Relaxed point defects in BeSiMnV5 (Pmm2)

Each is one defect in a periodic cell, named by the atoms that it adds and removes. Nearby atoms may have rearranged, and its site needn't be the most stable one. Unless it was free, the lattice is the bulk crystal's, which may come from another functional.

One V vacancy (Be8Mn8Si8V39, net moment 0.6 μB), relaxed in r2SCAN:
63
Lattice="0 0 -9.2707 -9.1892 0 4.6353 0 9.2181 -4.6353" pbc="T T T"
Si -2.289 6.922 -11.575
V -3.378 9.214 -11.582
V -0.887 9.204 -11.615
V -0.007 2.303 -10.415
V -4.591 6.933 -10.404
V -2.31 3.473 -9.271
Be -0.003 4.633 -9.285
V -2.29 5.749 -9.275
V -6.92 8.112 -9.277
V -2.292 8.126 -9.281
Mn -0.001 2.402 -8.132
Mn -4.604 6.915 -8.119
Mn -0.017 6.919 -8.127
Si -2.268 2.279 -6.953
V -8.032 4.569 -6.969
V -5.735 4.572 -6.956
V -3.428 4.613 -6.958
V -1.164 4.62 -6.956
Si -6.879 6.858 -6.955
Si -6.884 2.28 -6.941
Si -2.316 6.93 -6.947
V -4.579 2.28 -5.782
V -9.177 6.908 -5.768
V -4.603 6.929 -5.766
V -0.013 6.924 -5.797
V -6.89 3.477 -4.666
Be -0.034 9.215 -4.735
Be -4.618 0 -4.627
V -6.916 1.105 -4.644
V -2.296 1.102 -4.643
V -2.285 3.46 -4.642
Be -4.593 4.605 -4.639
Be -0.003 4.589 -4.649
V -6.886 5.756 -4.62
V -2.318 5.751 -4.634
V -6.895 8.11 -4.611
V -2.298 8.112 -4.628
Be -4.6 9.216 -4.634
Be -0.036 0.001 -4.536
Mn -4.594 2.301 -3.479
Mn -0.012 2.288 -3.477
Mn -4.592 6.932 -3.488
Mn -0.008 6.854 -3.488
V -5.954 -0.001 -2.296
V -3.522 0.001 -2.316
V -1.174 0.002 -2.321
Si -2.308 2.292 -2.307
Si -6.871 2.36 -2.324
V -3.44 4.599 -2.323
V -1.164 4.603 -2.309
V -8.03 4.653 -2.346
V -5.741 4.653 -2.321
Si -6.886 6.944 -2.311
V -9.161 2.285 -1.145
V -4.601 2.289 -1.133
V -6.892 1.123 0.025
V -2.292 1.097 0.007
V -6.876 3.469 0.018
Be -4.589 4.61 -0.003
V -6.886 5.74 -0.028
Mn -4.588 2.285 1.149
V -8.068 0.004 2.32
V -5.717 0 2.319

One Mn vacancy (Be8Mn7Si8V40, net moment 0.7 μB), relaxed in r2SCAN:
63
Lattice="0 0 -9.2707 -9.1892 0 4.6353 0 9.2181 -4.6353" pbc="T T T"
V -3.454 9.206 -11.579
V -1.162 9.202 -11.625
V -4.595 6.914 -10.407
V 0 6.954 -10.408
V 0 2.305 -10.117
Be 0 4.749 -9.31
V -2.311 5.739 -9.284
V -6.878 8.089 -9.284
V -2.28 8.113 -9.283
V -2.334 3.498 -9.248
Mn -4.595 6.914 -8.126
Mn 0 6.94 -8.14
V -1.162 4.625 -6.989
Si -6.893 6.908 -6.95
Si -2.296 6.919 -6.95
V -8.027 9.202 -6.989
Si -6.941 2.305 -6.914
Si -2.397 2.305 -6.936
V -8.062 4.615 -6.943
V -5.769 4.593 -6.946
V -3.454 4.622 -6.944
V -5.735 9.206 -6.944
V -1.128 9.213 -6.943
V 0 2.305 -6.054
V -4.627 2.305 -5.758
V -4.595 6.914 -5.772
V 0 6.873 -5.773
Be 0 0.037 -4.659
Be 0 4.573 -4.659
Be 0 9.078 -4.675
Be -4.588 -0.001 -4.635
V -6.856 1.111 -4.613
V -2.309 1.139 -4.645
V -6.856 3.498 -4.613
V -2.309 3.471 -4.645
Be -4.588 4.61 -4.635
V -6.878 5.739 -4.649
V -2.28 5.715 -4.648
V -6.909 8.113 -4.648
V -2.311 8.089 -4.649
Mn -4.549 2.305 -3.475
Mn 0 2.305 -3.509
Mn -4.595 6.914 -3.49
Mn 0 6.887 -3.504
V -8.027 4.625 -2.354
V -3.421 0.016 -2.31
Si -6.793 2.305 -2.3
Si -2.248 2.305 -2.278
V -5.735 4.622 -2.308
V -3.421 4.593 -2.31
V -1.128 4.615 -2.307
Si -6.893 6.919 -2.315
Si -2.296 6.908 -2.315
V -8.062 9.213 -2.307
V -4.562 2.305 -1.122
Be -4.602 -0.001 0.001
V -6.88 1.139 -0.009
V -2.334 1.111 0.023
V -6.88 3.471 -0.009
Be -4.602 4.61 0.001
V -6.909 5.715 -0.013
Mn -4.64 2.305 1.16
V -5.769 0.016 2.325

One Be vacancy (Be7Mn8Si8V40, net moment 0.8 μB), relaxed in r2SCAN:
63
Lattice="0 0 -9.2707 -9.1892 0 4.6353 0 9.2181 -4.6353" pbc="T T T"
Si -2.294 6.898 -11.563
V -1.119 9.206 -11.553
V -4.592 6.927 -10.394
V -2.257 3.477 -9.261
Be -4.595 4.621 -9.261
V -2.279 5.707 -9.263
V -2.239 8.096 -9.253
Mn -4.541 6.897 -8.085
V -3.457 0.002 -6.959
Si -6.87 2.294 -6.953
V -8.012 4.601 -6.972
V -5.756 4.606 -6.964
V -3.443 4.586 -6.961
V -5.716 9.186 -6.993
V -1.108 9.209 -6.976
Si -2.273 2.296 -6.935
V -1.115 4.6 -6.936
Si -6.882 6.894 -6.874
Si -2.28 6.899 -6.934
V -8.01 9.18 -6.888
V -3.449 9.214 -6.94
V -9.152 2.293 -5.773
V -4.586 2.285 -5.754
V -0.012 6.836 -5.805
V -9.178 6.897 -5.749
V -4.579 6.896 -5.744
V -6.814 1.015 -4.656
Be -4.451 0.034 -4.631
V -2.225 1.12 -4.627
V -6.887 3.414 -4.632
V -2.284 3.466 -4.632
Be -9.164 4.598 -4.626
Be -4.582 4.584 -4.632
V -6.866 5.697 -4.637
V -2.277 5.707 -4.63
V -6.873 8.096 -4.644
V -2.29 8.074 -4.617
Be -9.158 9.212 -4.638
Mn -9.156 2.307 -3.475
Mn -4.576 2.281 -3.483
Mn -0.04 6.811 -3.452
Mn -9.181 6.914 -3.491
Mn -4.579 6.892 -3.492
Si -6.88 6.901 -2.383
V -8.002 9.198 -2.404
Si -6.868 2.275 -2.315
Si -2.277 2.293 -2.301
V -7.995 4.595 -2.305
V -5.748 4.607 -2.306
V -3.444 4.594 -2.311
V -1.121 4.586 -2.309
V -9.148 2.287 -1.131
V -4.592 2.312 -1.122
Be -4.596 0 -0.01
V -6.877 1.117 -0.005
V -2.309 1.13 0.013
V -6.879 3.52 -0.015
Be -9.167 4.578 0.009
V -6.94 6.08 0.015
V -9.105 9.131 -0.017
Mn -9.147 2.282 1.153
Mn -4.587 2.294 1.151
V -5.704 -0.001 2.282

One Si vacancy (Be8Mn8Si7V40, net moment 2.1 μB), relaxed in r2SCAN:
63
Lattice="0 0 -9.2707 -9.1892 0 4.6353 0 9.2181 -4.6353" pbc="T T T"
V -0.021 2.32 -10.422
V -4.606 6.923 -10.421
V -0.014 6.923 -10.438
Be -0.042 4.625 -9.383
V -2.288 3.529 -9.266
Be -4.598 4.626 -9.276
V -2.293 5.729 -9.273
V -6.902 8.084 -9.268
V -2.321 8.096 -9.277
Mn -0.077 2.23 -8.152
Mn -4.602 6.913 -8.132
Mn -0.015 7 -8.139
V -3.461 0.014 -6.963
V -1.169 0.023 -6.979
Si -2.307 2.35 -6.969
V -8.069 4.631 -6.964
V -5.734 4.621 -6.971
V -3.385 4.632 -6.961
V -0.816 4.591 -6.984
Si -6.893 6.909 -6.953
Si -2.288 6.91 -6.962
Si -6.901 2.338 -6.95
V -4.603 2.346 -5.78
V -0.042 2.283 -5.752
V -4.596 6.909 -5.798
V -0.003 6.944 -5.776
Be -4.604 0.018 -4.653
Be -0.012 0.02 -4.652
V -6.895 1.184 -4.661
V -2.289 1.157 -4.665
V -6.945 3.526 -4.694
V -2.299 3.536 -4.675
Be -4.613 4.634 -4.655
V -2.277 5.725 -4.67
V -6.901 8.085 -4.667
V -2.31 8.095 -4.658
Be -0.039 4.623 -4.551
V -6.921 5.739 -4.638
Mn -4.602 2.337 -3.501
Mn -0.018 2.329 -3.488
Mn -4.602 6.941 -3.502
Mn -0.014 6.921 -3.497
V -8.026 0.012 -2.344
V -5.768 0.006 -2.338
V -3.466 0.03 -2.342
V -1.173 0.025 -2.325
Si -2.321 2.331 -2.328
V -6.981 2.409 -2.302
V -5.863 4.642 -2.325
V -3.513 4.623 -2.334
V -1.191 4.629 -2.329
Si -2.314 6.927 -2.326
Si -6.891 6.979 -2.33
V -4.632 2.332 -1.141
Be -4.61 0.012 -0.014
Be -0.017 0.007 -0.021
V -6.894 1.188 0.004
V -2.337 1.151 -0.019
V -6.886 5.755 0.005
V -6.931 3.528 0.059
Mn -4.609 2.345 1.13
V -8.038 0.048 2.291
V -5.755 0.054 2.301
